Relaxed structures: Pnma NdScO3(100) on Pm-3m SrTiO3(110)

1 cell of NdScO3(100) on 2 of SrTiO3(110), with [001] along [1-10]; the film is strained by −0.9% and −2.5% in the plane and +1.3% along its normal. The learned potential PET-MAD placed the film on the substrate, for up to three pairs of terminations. DFT then relaxed up to 6 Å on each side of the interface, with the rest of the substrate held and the rest of the film rigid, and the same atoms of each slab alone.

The interface (14 Nd, 84 O, 14 Sc, 14 Sr and 14 Ti atoms), relaxed in r2SCAN+rVV10:
140
Lattice="0 5.5182 0 -7.804 0 0 0 0 53.76" pbc="T T F"
O -5.85 4.438 7.369
O -1.948 4.438 7.369
O -7.802 2.602 8.275
O -3.9 2.602 8.275
Ti -5.852 3.034 8.398
Ti -1.95 3.034 8.398
Sr -7.802 0.075 8.452
Sr -3.901 0.075 8.452
O -5.852 1.203 9.688
O -1.95 1.203 9.688
O -5.854 3.964 9.948
O -1.952 3.964 9.948
Ti -5.851 0.065 11.175
Ti -1.949 0.065 11.175
Sr -7.803 2.793 11.222
Sr -3.901 2.793 11.222
O -3.902 5.502 11.183
O 0 5.502 11.183
O -5.853 1.38 12.568
O -1.951 1.38 12.568
O -5.853 4.139 12.568
O -1.951 4.139 12.568
Sr -3.902 0 13.948
Sr 0 0 13.948
Ti -5.853 2.759 13.948
O -3.902 2.759 13.948
Ti -1.951 2.759 13.948
O 0 2.759 13.948
O -5.853 1.38 15.327
O -1.951 1.38 15.327
O -5.853 4.139 15.327
O -1.951 4.139 15.327
Ti -5.853 0 16.707
O -3.902 0 16.707
Ti -1.951 0 16.707
O 0 0 16.707
Sr -3.902 2.759 16.707
Sr 0 2.759 16.707
O -5.853 1.38 18.087
O -1.951 1.38 18.087
O -5.853 4.139 18.087
O -1.951 4.139 18.087
Sr -3.902 0 19.466
Sr 0 0 19.466
Ti -5.853 2.759 19.466
O -3.902 2.759 19.466
Ti -1.951 2.759 19.466
O 0 2.759 19.466
O -5.816 4.175 20.802
O -1.985 4.176 20.802
O -5.896 1.412 20.884
O -1.906 1.412 20.884
O -3.9 0.114 22.209
Sr -3.905 2.745 22.19
Sr -0.003 2.752 22.228
O -7.802 5.4 22.218
Ti -5.872 5.506 22.223
Ti -1.945 5.508 22.223
O -5.722 4.046 23.506
O -2.08 4.044 23.505
O -5.978 1.289 23.694
O -1.823 1.287 23.694
Sr -3.904 5.504 24.805
O 0.001 3.013 24.925
Sr -0.002 0.037 25.048
O -3.901 2.449 25.02
Ti -5.885 2.792 24.99
Ti -1.924 2.793 24.99
O -5.509 4.226 26.184
O -2.294 4.229 26.183
O -6.138 1.639 26.582
O -1.665 1.641 26.583
Nd -3.902 2.788 27.493
O 0 4.926 27.618
Sc -5.881 5.471 27.815
Sc -1.924 5.473 27.816
O -3.902 0.514 27.982
Nd 0 2.669 28.075
O -5.417 3.825 28.993
O -2.387 3.828 28.992
O -6.285 1.074 29.539
O -1.517 1.079 29.539
O -7.802 3.333 30.444
Nd -3.907 5.404 30.362
Sc -5.855 2.733 30.72
Sc -1.948 2.74 30.719
O -3.899 2.134 30.947
Nd -0.003 0.051 31.054
O -5.432 4.406 31.883
O -2.376 4.424 31.873
O -6.232 1.636 32.485
O -1.55 1.678 32.49
Nd -3.901 2.801 33.299
O -0.023 4.944 33.406
Sc -5.854 5.495 33.645
Sc -1.953 5.495 33.646
O -3.884 0.523 33.886
Nd -0.005 2.669 33.987
O -5.474 3.832 34.799
O -2.351 3.789 34.794
O -6.257 1.031 35.431
O -1.574 1.073 35.426
Nd -3.906 5.425 36.24
O -7.785 3.281 36.339
Sc -5.853 2.734 36.578
Sc -1.952 2.734 36.58
O -3.925 2.184 36.82
Nd -7.803 0.042 36.925
O -5.451 4.438 37.736
O -2.333 4.395 37.741
O -6.232 1.636 38.358
O -1.55 1.678 38.363
Nd -3.901 2.801 39.172
O -0.023 4.944 39.279
Sc -5.854 5.495 39.518
Sc -1.953 5.495 39.518
O -3.884 0.523 39.759
Nd -0.005 2.669 39.86
O -5.474 3.832 40.672
O -2.351 3.789 40.667
O -6.257 1.031 41.303
O -1.574 1.073 41.299
Nd -3.915 5.428 42.122
O -0.011 3.278 42.31
Sc -5.859 2.711 42.486
Sc -1.973 2.714 42.488
O -3.918 2.184 42.697
Nd -0.016 0.081 42.846
O -5.495 4.418 43.635
O -2.333 4.424 43.636
O -6.246 1.588 44.232
O -1.585 1.592 44.236
Nd -3.917 2.709 45.208
O -0.015 5.172 45.425
Sc -5.775 5.342 45.383
Sc -2.058 5.345 45.386
Nd -0.014 2.78 45.721
O -3.917 0.491 45.796
O -5.747 3.571 46.346
O -2.087 3.574 46.347

The strained slab of Pnma NdScO3(100) alone (14 Nd, 42 O and 14 Sc atoms), relaxed in r2SCAN+rVV10:
70
Lattice="0 5.5182 0 -7.804 0 0 0 0 33.6" pbc="T T F"
O -5.999 1.899 7.12
O -1.806 1.9 7.12
O -0.001 4.933 7.642
Nd -3.902 2.652 7.776
Sc -5.965 0.13 8.041
Sc -1.84 0.131 8.043
O -3.903 0.351 8.083
Nd 0 2.763 8.274
O -5.433 3.881 9.188
O -2.371 3.884 9.187
O -6.267 1.037 9.8
O -1.536 1.041 9.801
Nd -3.906 5.37 10.54
O -7.802 3.341 10.685
Sc -5.855 2.755 10.918
Sc -1.948 2.762 10.918
O -3.9 2.142 11.089
Nd -0.003 0.057 11.31
O -5.422 4.396 12.108
O -2.388 4.413 12.099
O -6.233 1.638 12.699
O -1.55 1.68 12.704
Nd -3.901 2.803 13.514
O -0.024 4.946 13.621
Sc -5.855 5.497 13.86
Sc -1.954 5.497 13.86
O -3.884 0.525 14.101
Nd -0.005 2.671 14.202
O -5.474 3.834 15.014
O -2.352 3.791 15.009
O -6.258 1.033 15.645
O -1.575 1.075 15.64
Nd -3.906 5.427 16.454
O -7.785 3.283 16.554
Sc -5.854 2.736 16.793
Sc -1.952 2.736 16.795
O -3.925 2.186 17.034
Nd -7.803 0.044 17.14
O -5.451 4.44 17.95
O -2.333 4.397 17.956
O -6.233 1.638 18.572
O -1.55 1.68 18.577
Nd -3.901 2.803 19.387
O -0.024 4.946 19.494
Sc -5.855 5.497 19.733
Sc -1.954 5.497 19.733
O -3.884 0.525 19.974
Nd -0.005 2.671 20.075
O -5.474 3.834 20.887
O -2.352 3.791 20.882
O -6.258 1.033 21.518
O -1.575 1.075 21.513
Nd -3.915 5.43 22.336
O -0.012 3.28 22.525
Sc -5.859 2.713 22.701
Sc -1.973 2.716 22.702
O -3.918 2.186 22.911
Nd -0.017 0.083 23.06
O -5.495 4.42 23.85
O -2.333 4.426 23.85
O -6.246 1.59 24.446
O -1.585 1.594 24.451
Nd -3.917 2.711 25.423
O -0.015 5.174 25.639
Sc -5.776 5.344 25.598
Sc -2.059 5.347 25.601
Nd -0.015 2.781 25.936
O -3.917 0.493 26.011
O -5.747 3.573 26.56
O -2.087 3.576 26.561
